Relaxed structures: Pnma GdAlO3(001) on Cc Cu2SnS3(010)

2 cells of GdAlO3(001) on 2 of Cu2SnS3(010), with [010] along [101]; the film is strained by +3.2% and +2.5% in the plane and −1.8% along its normal. The learned potential PET-MAD placed the film on the substrate, for up to three pairs of terminations. DFT then relaxed up to 6 Å on each side of the interface, with the rest of the substrate held and the rest of the film rigid, and the same atoms of each slab alone.

The strained slab of Pnma GdAlO3(001) alone (28 Al, 28 Gd and 84 O atoms), relaxed in r2SCAN+rVV10:
140
Lattice="-4.3878 6.2501 0 -8.8374 -6.2501 0 0 0 30.72" pbc="T T F"
O -5.843 -1.554 6.582
O -1.41 1.578 6.585
O -9.599 0.668 6.661
O -5.164 3.797 6.656
O -10.297 -2.122 7.226
O -5.907 1.002 7.205
Gd -5.637 -3.525 7.524
Gd -1.236 -0.4 7.52
Al -9.268 -3.634 7.614
Al -4.874 -0.491 7.595
Al -10.748 -0.399 7.573
Gd -7.766 -0.385 7.588
Al -6.315 2.727 7.559
Gd -3.327 2.743 7.581
O -12.246 0.588 7.833
O -7.817 3.694 7.828
O -7.861 -2.734 8.348
O -3.449 0.39 8.302
O -9.725 -0.256 9.003
O -5.295 2.859 8.993
O -10.058 -4.263 9.166
O -5.636 -1.133 9.158
O -7.596 1.335 9.185
O -3.177 4.471 9.176
O -5.609 -3.773 9.79
O -1.196 -0.649 9.787
Gd -8.043 -5.64 10.196
Gd -3.625 -2.513 10.191
Gd -9.928 -2.169 10.186
Gd -5.511 0.953 10.187
Al -6.742 -2.297 10.266
Al -8.956 0.777 10.278
Al -2.315 0.833 10.278
Al -4.536 3.9 10.271
O -7.935 -0.909 10.677
O -3.511 2.218 10.674
O -7.877 -3.516 11.226
O -3.457 -0.387 11.223
O -6.021 3.308 11.346
O -10.44 0.184 11.351
O -5.633 -1.936 11.737
O -1.213 1.187 11.742
O -8.219 1.719 11.739
O -3.8 4.844 11.734
O -10.185 -2.39 12.409
O -5.767 0.735 12.409
Gd -5.92 -4.054 12.726
Gd -1.501 -0.929 12.726
Al -8.97 -3.88 12.804
Al -11.164 -0.755 12.805
Al -4.551 -0.755 12.804
Al -6.745 2.37 12.805
Gd -7.604 -0.581 12.883
Gd -3.185 2.544 12.883
O -7.756 -5.37 13.199
O -3.337 -2.245 13.199
O -9.649 -0.086 13.85
O -5.231 3.039 13.85
O -7.853 -2.708 13.869
O -3.434 0.418 13.869
O -10.063 -4.27 14.3
O -11.86 -1.65 14.32
O -5.644 -1.145 14.3
O -7.442 1.475 14.32
O -5.546 -3.807 14.969
O -1.127 -0.682 14.969
Gd -9.815 -2.143 15.285
Gd -5.396 0.982 15.285
Gd -8.131 -5.617 15.442
Gd -3.712 -2.491 15.442
Al -6.761 -2.318 15.364
Al -8.955 0.807 15.366
Al -2.343 0.807 15.364
Al -4.536 3.932 15.366
O -7.978 -0.828 15.76
O -3.559 2.297 15.76
O -7.879 -3.492 16.427
O -3.461 -0.367 16.427
O -10.472 0.138 16.409
O -6.053 3.263 16.409
O -5.671 -1.928 16.861
O -1.252 1.197 16.861
O -8.26 1.7 16.879
O -3.842 4.825 16.879
O -10.185 -2.39 17.528
O -5.767 0.735 17.528
Gd -5.92 -4.054 17.845
Gd -1.501 -0.929 17.845
Al -8.97 -3.88 17.923
Al -11.164 -0.755 17.924
Al -4.551 -0.755 17.923
Al -6.745 2.37 17.924
Gd -7.604 -0.581 18.002
Gd -3.185 2.544 18.002
O -7.756 -5.37 18.318
O -3.337 -2.245 18.318
O -7.883 -2.66 18.952
O -9.67 -0.116 18.975
O -3.465 0.465 18.952
O -5.251 3.009 18.975
O -11.867 -1.714 19.395
O -7.448 1.411 19.395
O -10.065 -4.237 19.492
O -5.646 -1.112 19.492
O -5.588 -3.74 19.982
O -1.17 -0.615 19.982
Al -6.778 -2.35 20.437
Al -8.976 0.822 20.449
Al -2.359 0.775 20.437
Al -4.557 3.947 20.449
Gd -8.06 -5.611 20.526
Gd -3.641 -2.486 20.526
Gd -9.853 -2.132 20.486
Gd -5.434 0.993 20.486
O -7.929 -0.869 20.958
O -3.51 2.257 20.958
O -7.872 -3.532 21.461
O -3.453 -0.407 21.461
O -10.358 0.194 21.553
O -5.94 3.319 21.553
O -8.299 1.914 21.725
O -3.88 5.039 21.725
O -5.603 -1.931 22.307
O -1.184 1.194 22.307
O -10.263 -2.317 22.797
O -5.845 0.809 22.797
Al -8.66 -4.025 23.035
Al -4.241 -0.9 23.035
Al -11.568 -1.026 23.061
Gd -10.15 2.019 23.137
Al -7.149 2.099 23.061
Gd -5.732 5.144 23.137
Gd -7.6 -0.919 23.164
Gd -3.181 2.207 23.164
O -12.001 0.703 23.483
O -7.583 3.828 23.483
O -7.66 -2.932 24.013
O -3.242 0.193 24.013
O -8.312 1.026 24.041
O -3.893 4.151 24.041
